Relaxed structures: Fm-3m Ca(100) on Fddd TiSi2(111)

6 cells of Ca(100) on 4 of TiSi2(111), with [011] along [2-1-1]; the film is strained by +0.8% and −3.6% in the plane and +1.6% along its normal. The learned potential PET-MAD placed the film on the substrate, for up to three pairs of terminations. DFT then relaxed up to 6 Å on each side of the interface, with the rest of the substrate held and the rest of the film rigid, and the same atoms of each slab alone.

The interface (Ca30Si64Ti32), relaxed in r2SCAN+rVV10:
126
Lattice="5.956 4.729 0 -7.1139 9.4581 0 0 0 40.32" pbc="T T F"
Si -1.162 3.969 6.649
Si 3.594 3.969 6.649
Si -4.719 8.698 6.649
Si 0.037 8.698 6.649
Si 0.135 2.034 7.227
Si -3.422 6.763 7.227
Si 1.334 6.763 7.227
Si -2.223 11.492 7.227
Ti 1.261 4.309 7.572
Ti -2.296 9.039 7.572
Ti 2.461 9.038 7.572
Ti -1.096 13.767 7.572
Ti -1.121 6.267 8.372
Ti 3.636 6.267 8.372
Ti -4.678 10.996 8.372
Ti 0.079 10.996 8.372
Si -1.075 3.755 8.983
Si 3.681 3.755 8.983
Si -4.632 8.484 8.983
Si 0.124 8.484 8.983
Si 0.089 0.939 9.714
Si -3.468 5.668 9.714
Si 1.288 5.668 9.714
Si -2.269 10.397 9.714
Si 1.218 3.168 9.986
Si -2.339 7.897 9.986
Si 2.418 7.897 9.986
Si -1.139 12.626 9.986
Si -1.183 5.144 10.96
Si 3.574 5.143 10.96
Si -4.74 9.873 10.96
Si 0.017 9.872 10.96
Ti -1.125 2.582 11.27
Ti -4.682 7.311 11.27
Ti 0.074 7.311 11.27
Ti -3.483 12.04 11.27
Ti 1.241 4.511 12.176
Ti -2.316 9.24 12.176
Ti 2.441 9.24 12.176
Ti -1.116 13.969 12.176
Si 1.262 1.989 12.5
Si -2.295 6.718 12.5
Si 2.461 6.718 12.5
Si -1.096 11.447 12.5
Si -1.116 3.903 13.429
Si 3.64 3.903 13.429
Si -4.673 8.632 13.429
Si 0.083 8.632 13.429
Si 0.021 6.131 13.71
Si 4.777 6.131 13.71
Si -3.536 10.86 13.71
Si 1.22 10.86 13.71
Si 1.2 3.315 14.639
Si -2.357 8.044 14.639
Si 2.399 8.044 14.639
Si -1.158 12.773 14.639
Ti -2.337 5.522 14.963
Ti 2.42 5.522 14.963
Ti -5.894 10.251 14.963
Ti -1.137 10.251 14.963
Ti -1.173 2.709 15.89
Ti -4.729 7.449 15.889
Ti 0.025 7.44 15.897
Ti -3.529 12.174 15.891
Si 0.069 4.894 16.161
Si 4.819 4.907 16.196
Si -3.497 9.643 16.225
Si 1.269 9.619 16.178
Si 1.233 2.134 17.155
Si -2.319 6.872 17.167
Si 2.449 6.866 17.162
Si -1.137 11.623 17.155
Si 2.387 4.334 17.449
Si -2.385 4.352 17.422
Si -1.199 9.073 17.436
Si -5.933 9.075 17.456
Si 1.128 10.978 18.137
Si 0.002 6.222 18.179
Si 4.762 6.257 18.274
Si -3.592 11.014 18.293
Ti 0.015 3.74 18.765
Ti -3.589 8.467 18.801
Ti 1.201 8.463 18.806
Ti -2.327 13.219 18.83
Ti -1.148 10.491 19.522
Ti 2.456 5.62 19.573
Ti -2.268 5.687 19.569
Ti -5.916 10.376 19.565
Si -2.36 3.216 19.84
Si -1.268 8.071 19.936
Si 2.334 3.154 20.056
Si 1.344 10.735 20.424
Si -0.1 12.715 20.423
Si 0.176 6.338 20.549
Si -3.397 10.566 20.706
Si 4.881 6.103 20.769
Ca -0.197 4.018 22.128
Ca 4.418 3.588 22.265
Ca -3.238 7.79 22.254
Ca 2.364 7.181 22.429
Ca -0.472 10.09 22.564
Ca -5.664 10.422 22.653
Ca -1.11 1.712 25.347
Ca -3.441 4.933 25.321
Ca -0.431 7.205 25.255
Ca 1.915 4.038 25.369
Ca -5.921 7.93 25.427
Ca -2.956 10.309 25.4
Ca 1.567 1.293 28.185
Ca 4.545 3.658 28.185
Ca -0.804 4.446 28.185
Ca 2.174 6.811 28.185
Ca -3.175 7.599 28.185
Ca -0.197 9.963 28.185
Ca -1.106 1.685 31.003
Ca 1.872 4.049 31.003
Ca -3.477 4.837 31.003
Ca -0.499 7.202 31.003
Ca -5.849 7.99 31.003
Ca -2.871 10.355 31.003
Ca 1.571 1.29 33.758
Ca 4.549 3.655 33.758
Ca -0.8 4.443 33.758
Ca 2.178 6.808 33.758
Ca -3.171 7.596 33.758
Ca -0.193 9.96 33.758

The strained slab of Fm-3m Ca(100) alone (Ca30), relaxed in r2SCAN+rVV10:
30
Lattice="5.956 4.729 0 -7.1139 9.4581 0 0 0 25.6" pbc="T T F"
Ca 1.545 1.285 7.242
Ca 4.523 3.65 7.242
Ca -0.826 4.438 7.242
Ca 2.152 6.802 7.242
Ca -3.197 7.59 7.242
Ca -0.219 9.955 7.242
Ca -1.133 1.681 9.977
Ca 1.845 4.045 9.977
Ca -3.505 4.833 9.977
Ca -0.527 7.198 9.977
Ca -5.876 7.986 9.977
Ca -2.898 10.351 9.977
Ca 1.54 1.289 12.785
Ca 4.518 3.654 12.785
Ca -0.831 4.442 12.785
Ca 2.147 6.806 12.785
Ca -3.203 7.595 12.785
Ca -0.225 9.959 12.785
Ca -1.134 1.68 15.602
Ca 1.844 4.045 15.602
Ca -3.505 4.833 15.602
Ca -0.527 7.198 15.602
Ca -5.876 7.986 15.602
Ca -2.898 10.35 15.602
Ca 1.544 1.286 18.358
Ca 4.522 3.651 18.358
Ca -0.828 4.439 18.358
Ca 2.151 6.803 18.358
Ca -3.199 7.591 18.358
Ca -0.221 9.956 18.358
